Relaxed surfaces of TeBr15Cu4Ag12 (I-43m)

Miller indices refer to the conventional cell with roughly a = 12.1 Å. A slab's termination, or an adsorbate's site, needn't be the most stable one. Unless it was free, the lattice is the bulk crystal's, which may come from another functional.

A (110) slab (12 Ag, 15 Br, 4 Cu and 1 Te atoms, net moment 0.2 μB), relaxed in RPBE with the first 16 atoms held:
32
Lattice="10.9603 0 0 -3.6534 10.3335 0 0 0 21.3142" pbc="T T F"
Br 3.546 1.491 9.519
Br 0.223 3.84 9.519
Ag 6.345 1.321 9.641
Ag -0.87 6.423 9.641
Ag 6.345 8.974 9.574
Cu 2.809 3.972 9.747
Br 7.298 6.342 9.782
Br 3.546 8.994 9.782
Br 0 0 11.817
Ag 2.793 0.065 11.817
Ag -0.87 2.655 11.817
Br 7.298 2.817 11.817
Te 3.653 5.167 11.817
Cu 6.188 5.167 11.817
Cu 2.809 7.556 11.817
Br 0.223 7.82 11.817
Br 7.245 2.407 7.243
Br -0.146 7.633 7.243
Br 7.14 10.097 7.192
Br 3.46 4.893 7.451
Ag 9.815 2.147 7.902
Ag -1.248 9.969 7.902
Ag 6.031 4.612 8.097
Ag 2.338 7.224 8.097
Ag 5.966 8.437 13.288
Ag 6.011 0.993 13.382
Cu 2.517 3.559 13.367
Ag -1.067 5.998 13.382
Br 7.28 6.198 13.893
Br 3.417 8.93 13.893
Br 3.487 1.454 14.137
Br 0.208 3.772 14.137

A (110) slab with CO added as an adsorbate (12 Ag, 15 Br, 1 C, 4 Cu, 1 O and 1 Te atoms), relaxed in RPBE with the first 16 atoms held:
34
Lattice="10.9603 0 0 -3.6534 10.3335 0 0 0 21.3142" pbc="T T F"
Br 7.141 10.099 5.943
Br 7.245 2.406 5.992
Br -0.147 7.633 5.992
Br 3.46 4.893 6.2
Ag 9.814 2.149 6.652
Ag -1.246 9.969 6.652
Ag 6.031 4.612 6.848
Ag 2.338 7.223 6.848
Br 3.546 1.491 8.269
Br 0.223 3.84 8.269
Ag 6.345 8.974 8.324
Ag 6.345 1.321 8.391
Ag -0.87 6.423 8.391
Cu 2.809 3.972 8.497
Br 7.298 6.342 8.532
Br 3.546 8.994 8.532
Br 7.335 2.842 10.525
Br 0.243 7.852 10.526
Te 3.654 5.156 10.599
Br 7.225 10.213 10.646
Ag 2.705 0.112 10.689
Ag -0.784 2.589 10.694
Cu 6.193 5.285 10.72
Cu 2.931 7.593 10.717
Ag 5.628 7.943 11.516
Ag 6.016 1.066 12.074
Ag -0.98 6.009 12.078
Br 7.379 6.184 12.707
Br 3.385 9.003 12.709
Cu 2.874 4.036 12.83
Br 3.517 1.539 12.865
Br 0.304 3.815 12.871
C 3.46 4.847 14.393
O 3.862 5.398 15.315
